Relaxed point defects in ThSc2Fe9 (R-3m)

Each is one defect in a periodic cell, named by the atoms that it adds and removes. Nearby atoms may have rearranged, and its site needn't be the most stable one. Unless it was free, the lattice is the bulk crystal's, which may come from another functional.

One Th vacancy (Fe36Sc8Th3, net moment 77.3 μB), relaxed in r2SCAN:
47
Lattice="-5.0335 -2.9061 8.1169 0 5.8122 8.1169 -5.0335 2.9061 -8.1169" pbc="T T T"
Sc -5.034 2.906 -4.839
Fe -2.517 1.453 -4.058
Fe -6.293 2.179 -2.069
Fe -3.774 2.179 -2.069
Fe -5.034 4.36 -2.069
Th -5.034 0 0
Fe -7.775 1.323 0.002
Fe -2.292 1.323 0.002
Fe -5.034 2.906 -0.022
Th -2.517 4.359 0
Fe -5.034 6.071 0.002
Fe -6.297 2.176 2.048
Fe -3.77 2.176 2.048
Fe -5.034 4.365 2.048
Fe -7.483 0.001 2.081
Fe -2.584 0.001 2.081
Fe -8.774 2.237 2.081
Fe -1.293 2.237 2.081
Fe -6.325 6.48 2.081
Fe -3.743 6.48 2.081
Sc -5.034 -0.012 3.532
Sc -7.561 4.365 3.532
Sc -2.507 4.365 3.532
Fe -2.517 -1.453 4.058
Fe -5.034 2.906 4.058
Fe 0 2.906 4.058
Sc -7.561 1.447 4.585
Sc -2.507 1.447 4.585
Sc -5.034 5.824 4.585
Fe -6.325 -0.668 6.036
Fe -3.743 -0.668 6.036
Fe -8.774 3.575 6.036
Fe -1.293 3.575 6.036
Fe -7.483 5.811 6.036
Fe -2.584 5.811 6.036
Fe -5.034 1.447 6.069
Fe -6.297 3.636 6.069
Fe -3.77 3.636 6.069
Fe -5.034 -0.259 8.115
Th -2.517 1.453 8.117
Fe -5.034 2.906 8.139
Fe -7.775 4.489 8.115
Fe -2.292 4.489 8.115
Fe -5.034 1.452 10.186
Fe -6.293 3.633 10.186
Fe -3.774 3.633 10.186
Sc -5.034 2.906 12.956

One Sc vacancy (Fe36Sc7Th4, net moment 77.2 μB), relaxed in r2SCAN:
47
Lattice="-5.0335 -2.9061 8.1169 0 5.8122 8.1169 -5.0335 2.9061 -8.1169" pbc="T T T"
Th -5.034 2.906 -8.096
Fe -6.303 2.173 -2.032
Fe -3.764 2.173 -2.032
Fe -5.034 4.372 -2.032
Fe -7.565 1.445 0.019
Fe -2.502 1.445 0.019
Fe -5.034 2.906 0.013
Fe -5.034 5.829 0.019
Fe -7.515 -0.014 2.067
Fe -2.552 -0.014 2.067
Fe -8.803 2.217 2.067
Fe -6.305 2.172 2.083
Fe -3.762 2.172 2.083
Fe -1.264 2.217 2.067
Fe -5.034 4.374 2.083
Fe -6.322 6.515 2.067
Fe -3.745 6.515 2.067
Sc -5.034 0.005 3.514
Sc -7.546 4.356 3.514
Sc -2.522 4.356 3.514
Fe -5.034 2.906 4.057
Sc -7.629 1.408 4.574
Sc -2.438 1.408 4.574
Sc -5.034 5.903 4.574
Fe -6.291 -0.716 6.047
Fe -3.776 -0.716 6.047
Fe -5.034 1.453 6.034
Fe -8.799 3.628 6.047
Fe -6.292 3.633 6.034
Fe -3.775 3.633 6.034
Fe -1.268 3.628 6.047
Fe -7.541 5.806 6.047
Fe -2.526 5.806 6.047
Fe -5.034 -0.006 8.11
Th -7.547 1.455 8.109
Th -2.52 1.455 8.109
Fe -5.034 2.906 8.118
Fe -7.555 4.362 8.11
Fe -2.512 4.362 8.11
Th -5.034 5.808 8.109
Fe -5.034 1.459 10.18
Fe -6.287 3.63 10.18
Fe -3.78 3.63 10.18
Fe -5.034 0.053 12.186
Fe -7.504 4.333 12.186
Fe -2.563 4.333 12.186
Sc -5.034 2.906 12.725

One Fe vacancy (Fe35Sc8Th4, net moment 72.4 μB), relaxed in r2SCAN:
47
Lattice="-5.0335 -2.9061 8.1169 0 5.8122 8.1169 -5.0335 2.9061 -8.1169" pbc="T T T"
Th -5.034 2.906 -8.11
Sc -5.034 2.906 -4.58
Fe -2.511 1.45 -4.051
Fe -6.307 2.171 -2.061
Fe -3.76 2.171 -2.061
Fe -5.034 4.376 -2.061
Th -5.034 0.124 -0.001
Fe -7.65 1.396 0.01
Fe -2.417 1.396 0.01
Th -7.443 4.297 -0.001
Th -2.624 4.297 -0.001
Fe -5.034 5.927 0.01
Fe -7.547 0 2.084
Fe -2.52 0 2.084
Fe -8.807 2.183 2.084
Fe -6.308 2.171 2.055
Fe -3.76 2.171 2.055
Fe -1.26 2.183 2.084
Fe -5.034 4.377 2.055
Fe -6.294 6.536 2.084
Fe -3.773 6.536 2.084
Sc -5.034 0.007 3.503
Sc -7.544 4.356 3.503
Sc -2.523 4.356 3.503
Fe -5.034 2.906 4.041
Fe -2.523 -1.456 4.066
Fe 0 2.913 4.066
Sc -7.546 1.455 4.616
Sc -2.521 1.455 4.616
Sc -5.034 5.808 4.616
Fe -6.286 -0.716 6.05
Fe -3.781 -0.716 6.05
Fe -5.034 1.458 6.069
Fe -8.797 3.633 6.05
Fe -6.287 3.63 6.069
Fe -3.78 3.63 6.069
Fe -1.27 3.633 6.05
Fe -7.545 5.802 6.05
Fe -2.523 5.802 6.05
Fe -5.034 0.028 8.115
Fe -5.034 2.906 8.131
Fe -7.526 4.345 8.115
Fe -2.541 4.345 8.115
Fe -5.034 1.459 10.166
Fe -6.287 3.63 10.166
Fe -3.78 3.63 10.166
Sc -5.034 2.906 12.714
